Relaxed surfaces of BaThCu2S4 (C2/m)

Miller indices refer to the conventional cell with roughly a = 14.0 Å, b = 4.1 Å, c = 8.8 Å, beta = 133.7°. A slab's termination, or an adsorbate's site, needn't be the most stable one. Unless it was free, the lattice is the bulk crystal's, which may come from another functional.

A (001) slab (4 Ba, 8 Cu, 16 S and 4 Th atoms), relaxed in r2SCAN:
32
Lattice="7.4325 0 0 -2.1626 7.7212 0 0 0 29.062" pbc="T T F"
Ba 2.156 6.838 8.415
S 1.783 0.428 9.56
S 0.668 4.425 9.57
S 5.364 1.491 9.917
S 4.282 5.394 9.962
Cu 3.392 0.982 11.132
Cu 2.328 4.782 11.144
Th 0.3 2.169 11.18
Cu 4.624 3.376 11.211
Th -0.821 6.019 11.328
Cu 3.593 7.275 11.308
S 2.688 2.83 12.447
S 1.633 6.71 12.475
S 7.294 0.017 12.944
S 6.181 3.766 12.895
Ba 4.681 1.316 14.517
Ba 3.544 5.151 14.545
S 0.932 6.45 16.118
S 2.044 2.701 16.167
S 5.537 3.637 16.615
S 4.43 7.479 16.587
Th 1.613 0.449 17.734
Cu 2.469 6.913 17.754
Cu 5.897 1.685 17.918
Cu 3.601 3.091 17.851
Th 0.492 4.298 17.882
Cu 4.833 5.485 17.93
S 3.943 1.073 19.1
S 2.862 4.976 19.145
S 0.124 2.042 19.492
S -0.991 6.039 19.502
Ba 3.906 7.35 20.647

A (001) slab (2 Ba, 4 Cu, 8 S and 2 Th atoms), relaxed in r2SCAN with the first 7 atoms held:
16
Lattice="4.0092 0 0 2.0046 7.1571 0 0 0 27.4095" pbc="T T F"
S 2.005 6.968 11.226
Ba 4.009 4.832 12.879
S 2.005 2.697 14.531
S 2.005 6.345 14.919
Th 4.009 1.672 16.194
Cu 2.005 4.332 16.157
Cu 4.009 6.168 16.231
S 4.009 1.804 7.991
S 4.009 5.423 8.383
Th 2.005 0.809 9.489
Cu 2.005 5.28 9.521
Cu 4.009 3.472 9.577
S 2.005 3.343 10.869
S 4.009 4.135 17.532
S 2.005 0.636 17.94
Ba 2.005 5.857 19.128

A (10-1) slab (3 Ba, 6 Cu, 12 S and 3 Th atoms), relaxed in r2SCAN:
24
Lattice="4.0092 0 0 0 10.3854 0 0 0 28.8084" pbc="T T F"
S 0 4.698 7.956
Cu 0 6.914 8.382
S 2.005 7.783 8.957
Th 2.005 4.916 9.767
Ba 0 9.932 10.04
S 2.005 2.103 10.317
Cu 0 2.824 11.468
S 0 5.116 11.775
S 2.005 9.419 12.486
Cu 2.005 1.363 12.574
S 0 2.057 13.718
Ba 2.005 4.561 14.404
Th 0 9.754 14.404
S 0 7.066 15.091
Cu 2.005 7.76 16.234
S 2.005 10.09 16.323
S 0 4.007 17.034
Cu 0 6.299 17.34
S 2.005 7.02 18.491
Ba 0 9.576 18.769
Th 2.005 4.207 19.042
S 2.005 1.34 19.852
Cu 0 2.209 20.427
S 0 4.425 20.852
